Relaxed structures: amorphous SiO2/HfO2 with an oxide layer of 75% Ti and 25% Pa

Each slab has the added oxide between SiO2 below and HfO2 above. Learned potentials melted, quenched and relaxed it. DFT then relaxed only its middle, for up to 12 steps.

A slab (Hf24O113Pa2Si24Ti6), relaxed in r2SCAN:
169
Lattice="10.5 0 0 0 10.5 0 0 0 30" pbc="T T F"
O 2.996 5.014 5.466
O 5.246 6.572 5.806
O 5.366 3.873 5.867
Si 4.455 5.193 6.169
O 0.257 4.085 6.43
O 7.318 8.254 6.401
Si 1.819 4.564 6.533
O 7.016 1.911 6.605
O 10.146 8.079 6.755
Si 5.887 7.631 6.891
O 3.101 0.407 6.987
Si 5.922 2.995 7.127
O 2.465 3.141 7.054
O 4.772 8.794 7.144
O 1.563 6.036 7.197
Si 8.675 8.676 7.239
O 8.685 10.321 7.288
Si 8.118 1.306 7.639
Si 0.922 7.451 7.636
O 2.119 8.527 7.573
Si 3.167 1.871 7.735
Si 3.418 9.474 7.72
O 9.255 2.443 7.75
O 4.248 5.209 7.826
O 4.739 2.2 7.883
Si 10.026 3.853 7.883
O 6.521 4.073 8.217
O 9.201 5.213 8.284
O 6.17 6.789 8.264
Si 5.619 5.339 8.737
O 8.483 7.932 8.664
O 0.644 3.569 9.037
O 7.323 1.287 9.054
O 0.328 7.123 9.129
O 2.486 1.594 9.19
Si 9.276 6.598 9.183
O 3.622 9.763 9.322
Si 2.634 0.253 10.123
O 2.869 3.937 10.251
O 5.204 5.292 10.275
O 1.127 10.151 10.295
Si 1.342 3.403 10.482
Si 7.611 1.113 10.647
O 8.791 6.26 10.685
O 9.187 0.819 10.833
O 6.739 10.353 11.101
O 0.988 1.99 11.213
Si 4.007 4.628 11.154
Si 0.214 0.567 11.305
O 3.322 0.565 11.537
O 7.09 2.37 11.588
O 6.977 7.893 11.64
O 0.815 4.331 11.704
O 4.661 3.438 12.005
Si 8.122 6.856 12.021
O 3.4 5.735 12.132
Si 6.5 9.29 12.285
Si 5.871 2.633 12.65
O 4.903 9.239 12.553
Si 4.152 0.138 12.832
O 0.308 10.404 12.758
O 7.384 5.708 12.901
O 9.213 7.52 13.04
O 5.278 1.25 13.195
O 9.405 3.896 13.233
Si 0.558 3.992 13.29
O 2.171 7.731 13.353
Si 2.673 6.199 13.489
O 7.237 9.69 13.673
O 1.426 5.232 13.915
O 6.324 3.519 13.964
O 3.21 0.001 14.101
Ti 8.011 4.528 14.082
O 0.815 2.7 14.235
Pa 1.351 9.423 14.349
O 3.813 6.118 14.687
Si 9.29 7.333 14.65
O 9.309 5.747 15.002
O 0.143 7.959 15.219
O 9.612 0.017 15.32
O 3.64 3.59 15.627
Ti 5.228 4.511 15.641
O 8.047 7.812 15.589
O 7.5 1.577 15.758
Pa 7.484 9.951 15.798
Hf 0.045 1.754 15.875
O 7.212 4.733 15.884
O 1.65 0.506 16.015
O 2.8 8.567 16.024
O 9.272 3.51 16.447
Ti 3.347 6.893 16.461
O 5.395 9.979 16.47
O 2.047 5.665 16.799
O 5.084 5.948 16.79
Ti 7.543 2.96 16.858
Hf 3.474 10.405 16.912
O 5.653 3.226 17.009
Ti 2.607 3.948 17.056
Hf 8.895 5.619 17.092
O 1.137 2.937 17.273
O 9.818 1.107 17.798
O 9.838 7.214 17.889
O 8.098 9.63 18.034
O 3.639 1.556 18.184
O 3.691 7.339 18.297
O 7.401 5.776 18.383
O 3.787 4.332 18.494
O 7.463 2.718 18.574
O 2.607 9.757 18.556
O 9.804 4.701 18.717
Hf 5.396 6.255 18.904
Hf 10.076 9.808 18.872
Hf 5.35 2.629 18.962
Hf 10.423 2.598 19.066
O 5.99 0.799 19.481
Ti 10.447 6.569 19.49
O 6.108 7.982 19.498
O 0.772 8.32 19.745
Hf 7.038 9.675 19.738
O 0.739 0.708 19.802
O 1.644 3.012 19.914
O 5.967 4.371 19.853
O 1.609 5.941 19.877
Hf 2.733 0.945 20.023
Hf 2.782 8.058 20
Hf 8.014 4.475 20.115
Hf 2.901 4.479 20.309
O 8.956 9.777 20.464
O 4.029 2.625 20.623
O 4.042 6.3 20.608
O 9.259 2.952 20.669
O 9.118 6.204 20.667
O 3.686 9.745 20.728
O 2.613 1.016 22.329
O 7.864 1.016 22.318
O 2.614 4.494 22.327
O 7.865 4.493 22.32
O 2.626 8.004 22.324
O 7.877 8.004 22.314
O 5.142 1.006 22.524
O 10.394 1.006 22.525
O 5.143 4.5 22.524
O 10.394 4.5 22.525
O 5.153 8.004 22.512
O 10.405 8.003 22.515
Hf 4.026 2.753 22.815
Hf 9.277 2.752 22.808
Hf 4.038 6.252 22.806
Hf 9.29 6.251 22.802
Hf 4.037 9.754 22.808
Hf 9.29 9.753 22.8
Hf 1.367 1.004 23.916
Hf 6.621 1.005 23.907
Hf 1.369 4.499 23.915
Hf 6.621 4.499 23.908
Hf 1.375 8.002 23.909
Hf 6.627 8.002 23.9
O 0.22 2.752 24.338
O 2.663 2.755 24.297
O 5.472 2.754 24.337
O 7.914 2.754 24.287
O 0.231 6.256 24.332
O 2.672 6.252 24.279
O 5.482 6.257 24.328
O 7.922 6.251 24.27
O 0.23 9.749 24.331
O 2.671 9.755 24.28
O 5.483 9.751 24.33
O 7.922 9.756 24.269

A slab (Hf24O113Pa2Si24Ti6), relaxed in r2SCAN:
169
Lattice="10.5 0 0 0 10.5 0 0 0 29" pbc="T T F"
O 10.183 8.895 5.097
O 0.717 1.18 5.32
O 10.373 3.712 5.446
O 9.416 6.224 5.368
O 7.665 4.291 5.717
O 4.187 0.811 5.815
Si 0.645 10.102 5.792
O 5.076 3.48 5.86
Si 9.2 7.764 5.863
O 7.568 8.087 5.917
O 2.205 9.547 5.948
O 2.51 2.918 5.997
Si 9.216 4.729 6.022
Si 0.905 2.618 6.122
O 4.89 8.663 6.27
Si 3.995 2.358 6.389
O 5.842 6.102 6.427
Si 6.223 4.49 6.465
Si 3.746 9.859 6.488
Si 6.169 7.696 6.725
O 10.27 10.38 7.125
O 9.73 7.758 7.398
O 0.59 2.769 7.742
O 9.373 4.705 7.652
O 4.166 2.169 8.009
O 6.368 3.982 7.993
Si 9.988 9.17 8.139
O 3.679 10.112 8.108
O 6.127 0.39 8.29
O 6.428 7.874 8.349
Si 10.389 3.931 8.664
Si 4.596 0.791 8.771
O 0.977 9.071 8.759
O 8.571 9.499 8.816
O 1.053 5.001 9.018
Si 7.411 0.07 9.311
Si 6.06 4.218 9.541
O 8.271 1.393 9.629
O 5.997 5.788 9.66
Si 6.711 7.183 9.814
O 9.815 3.397 10.023
O 4.627 3.748 10.145
O 8.31 7.002 10.076
O 4.475 0.991 10.342
O 2.031 7.065 10.27
Si 1.299 8.528 10.283
O 7.237 3.607 10.452
Si 1.381 5.599 10.464
Si 8.512 2.633 10.627
O 6.666 10.19 10.738
O 10.36 8.325 11.054
O 2.251 9.538 11.115
O 2.302 4.482 11.232
O 5.987 7.741 11.187
O 10.467 5.764 11.297
Si 9.387 7.03 11.298
Si 5.478 0.514 11.529
Si 3.911 4.279 11.5
O 4.535 5.675 11.916
O 9.048 2.394 12.106
O 6.245 1.709 12.292
Si 5.077 7.094 12.383
Si 3.085 9.361 12.509
O 8.513 6.956 12.641
O 3.708 7.899 12.602
O 4.415 10.326 12.562
O 4.279 3.281 12.722
Si 5.818 2.986 13.227
Pa 0.207 3.387 13.188
O 6.732 4.318 13.151
O 1.667 2.048 13.688
O 2.05 9.515 13.748
O 1.621 4.92 13.802
Ti 7.825 5.676 13.788
O 5.846 6.968 13.827
O 9.348 4.807 13.952
O 9.668 2.222 14.658
O 5.873 2.477 14.754
O 10.418 8.131 15.122
Si 1.488 8.671 15.076
Ti 2.432 5.431 15.314
O 2.417 7.364 15.256
O 3.183 3.545 15.461
O 7.681 6.366 15.543
Pa 2.575 1.677 15.668
Ti 5.725 6.902 15.786
O 4.535 5.63 16.134
O 1.512 9.918 16.156
O 4.678 0.717 16.259
Ti 6.25 1.748 16.342
Ti 9.147 7.557 16.318
O 7.952 0.965 16.431
Ti 9.41 2.27 16.369
O 8.07 3.547 16.404
O 1.075 5.162 16.409
O 0.895 2.324 16.54
O 7.869 8.73 16.537
O 5.189 8.374 16.631
O 5.89 2.984 17.716
O 9.335 6.222 17.766
O 9.987 8.661 17.869
Hf 4.471 9.832 17.907
O 2.787 0.709 17.993
O 9.906 0.802 18.005
O 2.931 3.361 18.039
O 6.345 5.824 18.008
Hf 8.061 4.575 18.1
O 2.788 8.677 18.074
Hf 8.251 10.037 18.06
O 6.319 0.31 18.187
O 9.877 3.566 18.159
Hf 1.236 4.49 18.298
Hf 4.542 4.623 18.289
O 2.884 5.864 18.254
Hf 1.147 9.84 18.314
O 4.829 8.359 19.432
O 7.94 8.39 19.389
O 7.895 3.099 19.535
Hf 9.805 7.248 19.529
Hf 6.234 1.86 19.591
Hf 2.892 1.982 19.599
Hf 9.833 2.063 19.63
Hf 6.398 7.112 19.624
Hf 2.926 7.332 19.558
O 1.143 3.057 19.844
O 1.066 8.336 19.798
O 4.644 3.171 19.856
O 0.84 5.788 19.876
O 1.072 0.553 20.011
O 4.506 0.569 19.98
O 8.162 0.603 19.991
O 4.647 5.84 20.027
O 8.126 5.838 20.035
O 2.824 1.717 21.675
O 6.323 1.715 21.676
O 9.829 1.72 21.677
O 2.822 6.967 21.674
O 6.327 6.964 21.672
O 9.834 6.969 21.675
O 2.82 4.44 21.872
O 6.323 4.437 21.869
O 9.824 4.44 21.869
O 2.825 9.69 21.875
O 6.324 9.687 21.869
O 9.826 9.69 21.874
Hf 1.075 0.305 22.162
Hf 4.573 0.303 22.16
Hf 8.073 0.302 22.161
Hf 1.073 5.557 22.158
Hf 4.571 5.552 22.154
Hf 8.072 5.552 22.156
Hf 2.82 2.967 23.261
Hf 6.32 2.966 23.26
Hf 9.823 2.969 23.261
Hf 2.824 8.216 23.261
Hf 6.324 8.213 23.258
Hf 9.827 8.218 23.263
O 1.073 1.675 23.634
O 4.572 1.67 23.634
O 8.069 1.671 23.632
O 1.074 6.923 23.634
O 4.575 6.918 23.627
O 8.074 6.92 23.627
O 1.069 4.117 23.687
O 4.572 4.112 23.682
O 8.072 4.113 23.683
O 1.076 9.366 23.691
O 4.576 9.36 23.686
O 8.072 9.362 23.686

A slab (Hf24O113Pa2Si24Ti6), relaxed in r2SCAN:
169
Lattice="10.5 0 0 0 10.5 0 0 0 29" pbc="T T F"
O 1.71 0.561 5.128
O 2.025 3.406 5.256
O 2.77 6.049 5.518
O 9.518 6.581 5.508
O 8.828 3.955 5.567
O 4.935 7.755 5.631
O 2.35 8.626 5.636
O 10.242 9.147 5.602
Si 1.447 2 5.849
O 10.325 1.927 5.972
Si 1.227 9.735 5.971
O 7.623 1.511 6.077
Si 3.375 7.465 6.087
Si 2.111 4.739 6.232
O 7.717 8.217 6.183
Si 8.882 2.516 6.344
Si 9.323 7.994 6.29
Si 9.522 5.212 6.351
Si 6.15 8.318 6.603
O 0.576 4.932 6.73
O 5.924 9.937 6.695
Si 6.875 0.625 7.243
O 2.175 1.933 7.306
O 3.033 4.495 7.527
O 1.116 10.161 7.561
O 8.635 5.38 7.718
O 3.365 7.484 7.712
O 9.944 7.774 7.796
O 8.842 2.826 7.942
O 5.944 7.46 7.983
O 8.086 10.448 8.088
O 5.98 1.523 8.235
Si 1.67 0.915 8.459
Si 8.258 4.146 8.693
Si 4.543 7.228 8.801
O 6.67 3.954 8.917
Si 3.379 4.481 9.074
Si 5.756 2.7 9.288
O 4.229 3.141 9.31
O 0.803 1.967 9.366
Si 10.149 7.976 9.403
O 4.262 5.781 9.482
O 2.574 0.229 9.613
Si 8.481 10.449 9.73
O 4.421 8.415 9.835
O 9.825 9.537 9.76
O 2.003 4.297 9.917
O 1.122 7.483 9.97
O 8.904 4.071 10.172
O 8.921 1.407 10.282
O 9.086 7.164 10.351
Si 1.447 2.908 10.517
O 6.207 2.28 10.763
O 7.299 9.954 10.761
Si 9.171 2.762 11.103
Si 2.721 0.549 11.225
O 2.671 2.195 11.311
Si 4.256 8.703 11.396
O 0.22 3.067 11.61
Si 1.513 7.222 11.57
O 4.118 10.315 11.582
O 2.926 7.94 11.915
Si 9.203 7.312 11.988
O 5.652 8.261 12.058
Si 6.562 2.788 12.235
O 1.621 5.708 12.166
Si 6.928 9.272 12.242
O 1.599 0.073 12.267
O 8.191 2.701 12.398
O 0.216 7.809 12.36
O 8.255 8.45 12.604
O 8.846 5.913 12.673
O 6.247 4.279 12.838
O 5.52 1.984 13.184
O 6.519 10.143 13.543
Pa 1.329 4.317 13.789
Ti 1.53 0.484 14.118
O 3.484 4.263 14.056
O 10.164 0.331 14.181
O 1.592 2.281 14.18
Ti 5.056 3.481 14.263
Hf 7.89 5.272 14.281
O 3.406 10.486 14.355
O 9.823 4.274 14.626
O 6.856 6.964 14.632
Ti 5.112 0.228 14.694
O 6.414 4.199 15.335
O 5.157 1.987 15.572
O 1.367 5.31 15.647
Ti 9.77 0.659 15.893
O 8.611 2.105 15.913
O 8.672 5.99 16.041
O 1.196 0.203 16.116
O 5.444 9.773 16.222
Pa 7.32 7.902 16.401
Ti 10.273 5.021 16.488
O 8.731 9.784 16.462
Hf 6.84 2.546 16.552
O 0.297 3.712 17.707
O 6.141 6.706 17.783
O 0.306 6.167 17.932
O 3.387 1.107 18.035
O 10.155 1.053 18.011
O 6.607 3.88 17.984
O 8.635 7.699 18.015
Hf 1.607 0.007 18.106
O 6.583 1.277 18.076
O 3.277 3.84 18.119
O 3.262 6.234 18.195
O 6.863 9.284 18.319
O 3.053 9.115 18.416
Hf 4.989 10.226 18.419
Hf 4.972 5.014 18.482
Ti 1.728 4.981 18.59
Hf 8.806 9.99 18.676
O 0.251 9.113 18.835
Hf 10.254 2.505 19.534
Hf 3.321 2.388 19.618
Hf 10.054 7.29 19.561
Hf 6.854 2.521 19.702
O 8.595 3.471 19.669
Hf 3.407 7.57 19.654
Hf 6.916 7.613 19.651
O 5.075 8.725 19.83
O 1.546 1.07 19.937
O 5.044 3.559 19.937
O 1.513 3.692 19.921
O 4.973 0.979 20.081
O 8.497 0.98 20.06
O 5.062 6.227 20.103
O 8.428 6.197 20.122
O 1.533 6.418 20.067
O 8.553 8.76 20.231
O 3.261 2.141 21.747
O 10.255 2.145 21.741
O 3.269 7.389 21.742
O 6.776 7.396 21.746
O 10.26 7.391 21.737
O 6.761 2.148 21.752
O 3.266 4.862 21.943
O 6.765 4.868 21.949
O 10.265 4.862 21.939
O 3.268 10.114 21.934
O 6.766 10.118 21.942
O 10.262 10.117 21.931
Hf 1.514 0.729 22.22
Hf 5.016 0.732 22.233
Hf 8.514 0.736 22.226
Hf 1.515 5.975 22.224
Hf 5.016 5.98 22.231
Hf 8.518 5.984 22.228
Hf 3.262 3.391 23.334
Hf 6.763 3.398 23.339
Hf 10.261 3.392 23.331
Hf 3.267 8.643 23.325
Hf 6.771 8.646 23.331
Hf 10.266 8.645 23.321
O 1.506 2.095 23.695
O 5.009 2.098 23.708
O 8.514 2.103 23.704
O 1.515 7.348 23.69
O 5.021 7.348 23.701
O 8.525 7.352 23.703
O 1.517 9.789 23.745
O 1.513 4.539 23.758
O 5.01 4.541 23.763
O 8.515 4.546 23.759
O 5.016 9.789 23.755
O 8.519 9.796 23.753

A slab (Hf24O113Pa2Si24Ti6), relaxed in r2SCAN:
169
Lattice="10.5 0 0 0 10.5 0 0 0 29" pbc="T T F"
O 8.546 9.016 5.056
O 9.991 1.163 5.253
O 8.214 6.169 5.286
O 1.482 3.083 5.682
O 9.409 3.753 5.699
Si 7.879 7.685 5.82
Si 9.007 10.452 5.808
O 6.736 4.058 5.882
O 7.59 0.715 6.025
Si 10.462 2.546 6.043
O 2.165 5.665 5.965
O 6.249 7.796 5.975
Si 8.198 4.75 6.129
O 4.088 3.887 6.303
O 3.49 7.952 6.269
Si 2.477 4.132 6.45
O 5.176 10.099 6.491
Si 4.969 8.501 6.713
Si 5.566 3.624 6.931
Si 2.273 7.023 6.864
O 0.841 7.789 6.913
Si 6.334 0.602 7.043
O 9.816 9.944 7.133
O 5.664 2.043 7.243
O 8.616 7.689 7.258
O 10.492 2.224 7.625
Si 10.016 8.405 7.634
O 8.33 4.993 7.746
O 2.137 4.033 8.035
O 5.89 4.426 8.33
O 4.992 8.235 8.302
O 6.987 0.029 8.408
O 2.608 6.528 8.389
Si 7.31 4.896 9.01
Si 0.198 1.599 9.115
Si 2.22 5.197 9.137
O 10.197 8.401 9.2
O 1.642 0.891 9.449
O 9.641 0.466 9.537
O 0.786 5.282 9.84
Si 4.529 8.582 9.832
O 3.04 9.25 9.946
O 7.799 6.151 9.967
Si 6.923 10.387 10.033
O 10.428 2.799 10.141
O 7.262 3.753 10.204
O 3.369 5.136 10.26
Si 9.717 9.5 10.287
O 5.563 9.638 10.44
Si 2.02 10.318 10.628
O 6.784 1.319 10.714
O 8.13 9.479 10.682
O 4.684 7.27 10.774
Si 0.433 4.102 10.907
O 4.732 3.065 11.107
Si 6.353 2.801 11.161
O 0.61 9.607 11.215
Si 8.685 6.142 11.351
Si 3.607 6.284 11.449
O 9.685 7.435 11.473
O 1.844 3.702 11.632
O 9.596 4.733 11.591
O 2.656 0.523 11.926
O 2.352 7.182 11.888
Si 3.489 3.693 12.02
O 3.986 5.171 12.576
Ti 0.714 7.581 12.644
O 6.811 2.909 12.718
O 7.896 6.039 12.768
Si 2.386 1.353 13.312
O 3.378 2.654 13.275
O 0.399 5.977 13.379
O 0.806 1.721 13.453
Ti 9.243 5.486 13.934
O 8.578 8.963 13.891
O 5.804 7.925 13.993
O 6.073 0.605 14.076
Si 6.895 2.066 14.098
O 0.663 8.449 14.207
Ti 6.874 9.325 14.236
O 8.4 1.625 14.443
O 2.861 0.541 14.615
O 9.546 3.889 14.751
Ti 10.207 1.823 14.898
O 6.079 2.898 15.241
O 9.363 6.406 15.511
O 10.361 0.185 15.658
O 4.068 5.636 15.689
Pa 9.661 8.706 15.75
Hf 5.167 7.29 15.775
Pa 4.474 0.711 15.973
O 7.168 9.137 16.02
O 4.343 9.197 15.996
O 0.737 2.751 16.23
Ti 5.092 4.23 16.209
O 6.539 5.829 16.155
O 3.774 2.72 16.533
Hf 10.256 4.59 16.565
O 1.215 5.841 16.787
O 0.27 8.495 17.569
O 5.714 0.562 17.735
O 8.66 4.727 17.817
O 5.643 7.662 17.832
O 8.546 0.179 17.871
O 3.107 0.596 17.859
Hf 2.086 2.552 17.914
O 5.729 4.259 17.918
O 8.244 7.709 18.011
O 3.03 4.449 18.199
Hf 6.978 5.984 18.177
O 2.8 7.71 18.236
Hf 6.991 9.463 18.206
Ti 1.945 6.014 18.441
O 0.538 3.819 18.485
Hf 1.707 9.637 18.534
O 0.751 1.028 18.581
Hf 9.505 0.655 19.513
O 0.355 6.208 19.474
Hf 9.594 7.81 19.547
Hf 4.532 0.8 19.562
Hf 4.499 4.172 19.626
Hf 9.534 4.362 19.634
Hf 4.386 7.712 19.589
O 5.598 5.995 19.736
O 5.556 9.46 19.718
O 2.977 2.437 19.87
O 5.516 2.454 19.865
O 0.29 9.43 19.938
O 8.754 2.517 19.976
O 8.296 6.017 20.034
O 8.214 9.45 20.039
O 3.081 6.021 20.114
O 3.043 9.543 20.052
O 4.213 0.742 21.7
O 9.465 0.744 21.709
O 4.212 4.246 21.702
O 9.462 4.247 21.709
O 4.214 7.744 21.7
O 9.465 7.743 21.707
O 1.685 0.749 21.9
O 6.938 0.751 21.899
O 1.684 4.249 21.897
O 6.937 4.25 21.9
O 1.687 7.748 21.899
O 6.938 7.75 21.902
Hf 2.8 2.5 22.184
Hf 8.052 2.5 22.192
Hf 2.801 5.999 22.185
Hf 8.052 5.999 22.194
Hf 2.802 9.498 22.185
Hf 8.053 9.5 22.193
Hf 0.217 0.748 23.292
Hf 5.464 0.748 23.285
Hf 0.217 4.248 23.291
Hf 5.465 4.248 23.286
Hf 0.217 7.748 23.291
Hf 5.465 7.749 23.287
O 1.363 2.5 23.713
O 4.17 2.497 23.655
O 6.611 2.499 23.713
O 9.421 2.5 23.665
O 1.365 5.998 23.712
O 4.172 6 23.657
O 6.612 5.998 23.714
O 9.422 6 23.667
O 1.364 9.5 23.712
O 4.171 9.496 23.658
O 6.611 9.501 23.713
O 9.423 9.496 23.666

A slab (Hf24O113Pa2Si24Ti6), relaxed in r2SCAN:
169
Lattice="10.5 0 0 0 10.5 0 0 0 29" pbc="T T F"
O 1.194 2.421 5.079
O 9.444 0.815 5.439
O 3.773 2.955 5.504
O 1.853 4.984 5.462
O 1.628 7.661 5.557
O 5.391 8.342 5.713
O 7.312 9.922 5.738
Si 2.246 3.444 5.797
O 3.962 6.274 5.783
O 5.031 0.62 5.853
Si 0.433 1.247 5.901
O 1.341 10.381 5.858
O 9.752 8.802 6.027
Si 2.404 6.354 6.152
O 6.418 5.698 6.284
Si 0.856 8.887 6.295
Si 5.823 9.786 6.327
Si 8.786 10.09 6.29
Si 4.861 2.137 6.411
O 6.269 3.005 6.423
Si 5.295 6.881 6.427
Si 6.443 4.4 7.276
O 0.125 1.775 7.404
O 2.088 3.343 7.396
O 2.34 6.485 7.781
O 1.108 8.76 7.893
O 8.699 10.322 7.906
O 4.353 1.982 7.963
O 5.27 7.155 8.029
O 5.719 9.681 7.955
O 5.158 4.375 8.272
O 7.704 4.504 8.307
Si 0.986 2.712 8.384
Si 1.553 7.498 8.794
Si 5.941 8.342 8.884
O 0.121 3.906 9.032
Si 4.988 2.966 9.056
O 7.524 8.307 9.192
O 6.491 2.455 9.327
O 1.746 1.756 9.421
Si 8.371 9.693 9.387
Si 7.663 3.543 9.614
O 0.509 6.513 9.588
O 2.544 8.151 9.872
Si 0.676 4.983 10.142
O 8.796 2.535 10.222
O 7.521 0.235 10.324
O 5.1 8.514 10.272
O 9.659 9.315 10.319
O 2.265 4.663 10.398
O 4.351 3.159 10.507
O 3.517 0.099 10.56
Si 2.224 1.053 10.779
O 7.167 4.533 10.809
Si 3.617 8.966 10.762
Si 8.143 1.423 11.256
O 1.137 0.078 11.372
Si 3.094 3.674 11.358
O 10.463 4.613 11.529
Si 10.215 9.95 11.723
O 2.353 2.305 11.826
O 9.248 0.678 12.168
O 7.201 2.341 12.251
Si 7.177 3.974 12.323
O 3.214 8.609 12.302
O 3.453 4.402 12.76
O 1.416 6.284 12.917
O 0.077 8.934 12.926
O 8.402 4.691 13.09
O 5.984 4.713 13.21
Hf 1.774 8.084 13.507
Pa 0.329 4.691 13.646
O 7.036 7.554 13.695
Si 4.586 4.159 13.91
O 4.887 2.61 14.182
O 9.924 3.02 14.348
Ti 7.663 5.936 14.314
O 9.476 6.303 14.583
O 8.165 9.877 14.706
Si 7.018 8.718 14.839
O 5.511 9.309 14.92
O 2.701 8.541 15.238
O 4.145 4.808 15.323
O 1.62 3.504 15.508
O 1.429 6.034 15.496
O 3.392 0.73 15.644
O 7.191 4.986 15.725
O 0.067 0.883 15.899
Ti 4.726 1.994 15.906
O 0.014 8.359 15.946
Ti 3.998 9.556 15.859
Ti 9.555 9.893 15.911
Ti 10.437 2.748 16.123
O 7.416 7.919 16.183
Ti 10.296 6.534 16.296
O 6.176 1.191 16.4
O 9.886 4.594 16.532
Pa 2.632 4.835 16.93
O 3.784 2.617 17.434
O 8.912 2.562 17.494
Hf 7.889 4.569 17.561
O 3.619 6.662 17.579
O 8.837 9.987 17.629
O 8.989 6.54 17.74
O 3.64 9.656 17.743
O 1.066 2.728 17.889
O 1.038 6.427 17.946
O 6.5 3.086 18.119
O 1.129 9.846 18.097
O 6.363 9.772 18.127
Hf 2.252 1.082 18.203
Hf 7.389 1.146 18.158
O 6.484 6.182 18.163
Hf 7.458 8 18.22
Hf 2.264 8.091 18.366
O 3.674 4.583 19.003
Hf 10.145 2.881 19.438
Hf 4.918 2.968 19.412
O 8.899 4.544 19.377
Hf 4.896 6.258 19.415
O 3.676 1.09 19.549
Hf 10.149 6.247 19.506
Hf 4.891 9.806 19.494
Hf 10.058 9.894 19.466
O 8.922 1.114 19.625
O 8.94 8.185 19.613
O 3.65 8.079 19.762
O 0.978 1.138 19.89
O 6.165 1.131 19.854
O 0.937 8.046 19.939
O 6.147 8.051 19.917
O 0.825 4.585 19.971
O 5.944 4.599 20.083
O 4.978 2.846 21.591
O 10.228 2.848 21.59
O 4.977 6.349 21.59
O 10.227 6.349 21.588
O 4.977 9.847 21.588
O 10.227 9.85 21.588
O 2.256 2.84 21.786
O 7.506 2.842 21.786
O 2.256 6.339 21.785
O 7.506 6.34 21.788
O 2.256 9.84 21.785
O 7.505 9.84 21.785
Hf 1.142 1.091 22.074
Hf 6.392 1.09 22.073
Hf 1.143 4.59 22.073
Hf 6.393 4.592 22.075
Hf 1.143 8.091 22.072
Hf 6.393 8.091 22.074
Hf 3.728 2.84 23.175
Hf 8.979 2.841 23.175
Hf 3.728 6.34 23.175
Hf 8.979 6.341 23.174
Hf 3.729 9.839 23.173
Hf 8.979 9.84 23.174
O 5.024 1.092 23.546
O 10.274 1.095 23.547
O 5.023 4.595 23.546
O 10.274 4.596 23.544
O 5.024 8.095 23.547
O 10.274 8.096 23.544
O 2.583 1.089 23.6
O 7.834 1.091 23.598
O 2.583 4.589 23.6
O 7.833 4.59 23.602
O 2.583 8.089 23.598
O 7.834 8.09 23.599
